Relaxed point defects in As2O3 (Fd-3m)

Each is one defect in a periodic cell, named by the atoms that it adds and removes. Nearby atoms may have rearranged, and its site needn't be the most stable one. Unless it was free, the lattice is the bulk crystal's, which may come from another functional.

Os in place of one As atom (As31O48Os, charge -2, atomic moments summing to 1 μB), relaxed in HSE06:
80
Lattice="0 10.9246 0 -10.9246 0 0 0 0 10.9246" pbc="T T T"
As -3.01 5.648 0.213
As -5.227 8.017 0.208
As -8.411 0.372 0.327
O -1.34 9.514 0.494
O -6.915 4.179 0.586
O -0.777 1.391 1.075
O -9.916 3.466 1.198
O -2.183 6.784 1.334
O -4.052 8.761 1.339
O -9.648 10.44 1.269
O -4.183 4.916 1.367
O -6.031 6.902 1.357
O -7.871 1.505 1.573
O -1.566 4.029 2.116
O -6.747 9.674 2.262
As -10.663 0.584 2.408
As -5.294 5.754 2.514
As -2.923 7.966 2.479
Os -9.217 2.362 2.742
As -0.265 5.055 2.768
As -2.693 2.921 2.965
As -7.98 8.641 3.063
As -5.547 10.726 3.099
O -4.071 6.829 3.253
O -10.407 3.798 3.898
O -1.288 5.89 4.009
O -1.527 2.136 4.079
O -3.374 4.118 4.117
O -8.75 9.87 4.101
O -6.885 7.789 4.193
O -4.791 9.531 4.191
O -6.59 0.601 4.271
O -8.846 1.685 4.593
O -9.533 6.775 4.824
O -4.055 1.374 4.947
As -8.088 0.239 5.225
As -0.337 2.818 5.239
As -2.48 5.26 5.184
As -5.608 8.364 5.395
As -8.377 5.637 5.591
As -10.654 7.939 5.61
As -2.891 0.215 5.666
As -5.246 2.462 5.744
O -1.362 4.097 5.958
O -6.531 9.366 6.415
O -9.54 4.852 6.716
O -9.498 8.701 6.735
O -2.122 1.375 6.82
O -7.586 6.72 6.761
O -0.517 6.792 6.75
O -3.965 10.329 6.831
O -5.975 1.312 6.899
O -4.085 3.247 6.889
O -1.3 9.484 7.561
O -6.804 4.024 7.662
As -8.301 7.965 7.844
As -5.217 0.063 7.932
As -10.634 5.661 7.903
As -2.954 2.434 8.029
As -0.161 10.646 8.332
As -5.677 5.182 8.44
As -2.447 8.359 8.375
As -7.976 2.899 8.451
O -9.488 6.806 8.64
O -4.068 1.258 8.756
O -1.335 0.488 9.437
O -8.768 4.123 9.495
O -6.833 6.013 9.535
O -1.294 7.594 9.523
O -10.314 9.521 9.485
O -3.23 9.498 9.511
O -4.936 4.068 9.645
O -6.857 2.182 9.651
O -9.557 1.458 10.314
O -4.117 6.827 10.359
As -2.448 10.688 10.643
As -8.043 5.275 10.658
As -0.154 8.415 10.666
As -5.778 2.984 10.826
As -10.856 2.558 10.921

Os in place of one As atom (As31O48Os, charge -3), loosely relaxed in HSE06:
80
Lattice="0 10.9246 0 -10.9246 0 0 0 0 10.9246" pbc="T T T"
As -10.846 2.569 0.017
As -3.048 5.685 0.188
As -5.267 8.045 0.205
As -8.427 0.396 0.521
O -1.36 9.528 0.493
O -6.902 4.15 0.569
O -0.841 1.395 1.03
O -9.962 3.464 1.243
O -4.233 4.945 1.322
O -2.238 6.822 1.313
O -6.079 6.913 1.331
O -4.091 8.783 1.331
O -9.731 10.442 1.347
O -7.991 1.441 1.855
O -1.643 4.123 2.051
O -6.725 9.642 2.301
As -10.808 0.591 2.442
As -5.334 5.763 2.49
As -2.975 7.979 2.489
As -0.396 5.231 2.691
Os -9.426 2.406 2.913
As -2.779 3.002 2.896
As -7.978 8.646 3.115
As -5.496 10.677 3.123
O -4.134 6.845 3.226
O -10.435 4.04 3.802
O -1.628 2.149 3.931
O -1.37 5.994 3.981
O -3.431 4.159 4.088
O -8.727 9.882 4.148
O -6.878 7.777 4.233
O -4.73 9.468 4.2
O -6.495 0.53 4.327
O -8.681 1.707 4.736
O -9.527 6.807 4.819
O -4.031 1.351 4.943
As -0.137 2.64 4.855
As -2.451 5.204 5.242
As -8.008 0.226 5.29
As -5.562 8.309 5.42
As -2.844 0.217 5.647
As -8.383 5.639 5.557
As -10.647 7.954 5.621
As -5.225 2.435 5.728
O -1.332 4.064 5.87
O -6.435 9.298 6.486
O -9.523 4.835 6.677
O -0.515 6.794 6.737
O -2.071 1.352 6.8
O -7.585 6.686 6.763
O -9.482 8.682 6.764
O -3.904 10.326 6.829
O -5.925 1.296 6.918
O -4.065 3.241 6.861
O -1.257 9.476 7.565
O -6.806 3.979 7.659
As -10.655 5.603 7.836
As -8.313 7.902 7.871
As -5.129 0.072 7.952
As -2.876 2.461 7.958
As -0.114 10.63 8.345
As -5.701 5.172 8.406
As -2.435 8.376 8.37
As -7.954 2.838 8.466
O -9.512 6.74 8.627
O -3.988 1.294 8.739
O -1.296 0.49 9.421
O -8.761 4.07 9.489
O -6.855 5.983 9.519
O -1.306 7.6 9.535
O -10.3 9.5 9.515
O -3.212 9.527 9.493
O -4.918 4.088 9.615
O -6.808 2.159 9.664
O -4.159 6.866 10.336
O -9.52 1.459 10.405
As -8.052 5.229 10.647
As -2.429 10.728 10.628
As -0.173 8.417 10.691
As -5.723 2.999 10.803
